Relaxed surfaces of YCaC4 (I41/amd)

Miller indices refer to the conventional cell with roughly a = 5.3 Å, c = 12.6 Å. A slab's termination, or an adsorbate's site, needn't be the most stable one. Unless it was free, the lattice is the bulk crystal's, which may come from another functional.

A (100) slab (32 C, 8 Ca and 8 Y atoms), relaxed in r2SCAN:
48
Lattice="5.2786 0 0 0 12.5594 0 0 0 23.2179" pbc="T T F"
C 1.32 0.893 7.61
C 1.32 2.163 7.576
C 3.959 4.023 7.622
Ca 1.32 4.711 7.643
C 3.959 5.286 7.605
C 1.32 7.274 7.605
Ca 3.959 7.849 7.643
C 1.32 8.536 7.622
C 3.959 10.396 7.576
C 3.959 11.666 7.61
Y 3.959 1.554 7.893
Y 1.32 11.005 7.893
C 3.959 0.963 10.342
Ca 1.32 1.564 10.335
C 3.959 2.25 10.328
C 1.32 4.108 10.267
Y 3.959 4.692 10.314
C 1.32 5.38 10.253
C 3.959 7.179 10.253
Y 1.32 7.868 10.314
C 3.959 8.452 10.267
C 1.32 10.309 10.328
Ca 3.959 10.996 10.335
C 1.32 11.597 10.342
Y 3.959 1.588 12.904
C 3.959 4.03 12.89
Ca 1.32 4.716 12.883
C 3.959 5.317 12.876
C 1.32 7.243 12.876
Ca 3.959 7.844 12.883
C 1.32 8.53 12.89
Y 1.32 10.971 12.904
C 1.32 0.9 12.965
C 1.32 2.172 12.951
C 3.959 10.387 12.951
C 3.959 11.66 12.965
Y 3.959 4.726 15.325
Y 1.32 7.834 15.325
C 3.959 0.994 15.613
Ca 1.32 1.569 15.575
C 3.959 2.256 15.596
C 1.32 4.116 15.642
C 1.32 5.387 15.608
C 3.959 7.173 15.608
C 3.959 8.443 15.642
C 1.32 10.303 15.596
Ca 3.959 10.99 15.575
C 1.32 11.565 15.613
